Relaxed crystal structures

LaPtGa3 (I4mm), relaxed in r2SCAN:
{"group": "I4mm", "cell": {"a": 4.363, "c": 10.533}, "sites": [["La", "2a", 0, 0, 0], ["Pt", "2a", 0, 0, 0.6404], ["Ga", "2a", 0, 0, 0.4064], ["Ga", "4b", 0, 0.5, 0.2578]]}

Ba2PtGa (Amm2), relaxed in r2SCAN:
{"group": "Amm2", "cell": {"a": 4.469, "b": 5.057, "c": 11.522}, "sites": [["Ba", "2a", 0, 0, 0.138], ["Ba", "2b", 0.5, 0, 0.8457], ["Pt", "2a", 0, 0, 0.4365], ["Ga", "2b", 0.5, 0, 0.5362]]}

Ba2PtGa (R3m), relaxed in r2SCAN:
{"group": "R3m", "cell": {"a": 4.519, "c": 26.248}, "sites": [["Ba", "3a", 0, 0, 0.093], ["Ba", "3a", 0, 0, 0.9321], ["Pt", "3a", 0, 0, 0.3461], ["Ga", "3a", 0, 0, 0.6791]]}

Ra2PtGa (R3m), relaxed in r2SCAN:
{"group": "R3m", "cell": {"a": 4.556, "c": 27.211}, "sites": [["Ra", "3a", 0, 0, 0.093], ["Ra", "3a", 0, 0, 0.9301], ["Pt", "3a", 0, 0, 0.3449], ["Ga", "3a", 0, 0, 0.6782]]}

Ba2PtGa (R3m), relaxed in PBEsol:
{"group": "R3m", "cell": {"a": 4.474, "c": 25.282}, "sites": [["Ba", "3a", 0, 0, 0.083], ["Ba", "3a", 0, 0, 0.9196], ["Pt", "3a", 0, 0, 0.3346], ["Ga", "3a", 0, 0, 0.6679]]}

Ba4PtGa2 (P-3m1), relaxed in r2SCAN:
{"group": "P-3m1", "cell": {"a": 4.5, "c": 16.907}, "sites": [["Pt", "1a", 0, 0, 0], ["Ba", "2d", "1/3", "2/3", 0.1015], ["Ba", "2c", 0, 0, 0.36], ["Ga", "2d", "1/3", "2/3", 0.4984]]}

Ra4PtGa2 (P-3m1), relaxed in r2SCAN:
{"group": "P-3m1", "cell": {"a": 4.595, "c": 17.346}, "sites": [["Pt", "1a", 0, 0, 0], ["Ra", "2d", "1/3", "2/3", 0.1021], ["Ra", "2c", 0, 0, 0.3581], ["Ga", "2d", "1/3", "2/3", 0.4996]]}

Ba4PtGa2 (R-3m), relaxed in r2SCAN:
{"group": "R-3m", "cell": {"a": 4.5, "c": 50.687}, "sites": [["Pt", "3a", 0, 0, 0], ["Ba", "6c", 0, 0, 0.2995], ["Ba", "6c", 0, 0, 0.4534], ["Ga", "6c", 0, 0, 0.1674]]}

Ba4PtGa2 (P-3m1), relaxed in r2SCAN:
{"group": "P-3m1", "cell": {"a": 4.5, "c": 33.751}, "sites": [["Ba", "2d", "1/3", "2/3", 0.0629], ["Pt", "2d", "1/3", "2/3", 0.8864], ["Ba", "2c", 0, 0, 0.1645], ["Ba", "2d", "1/3", "2/3", 0.7063], ["Ga", "2c", 0, 0, 0.3636], ["Ga", "2d", "1/3", "2/3", 0.3639], ["Ba", "2d", "1/3", "2/3", 0.566]]}
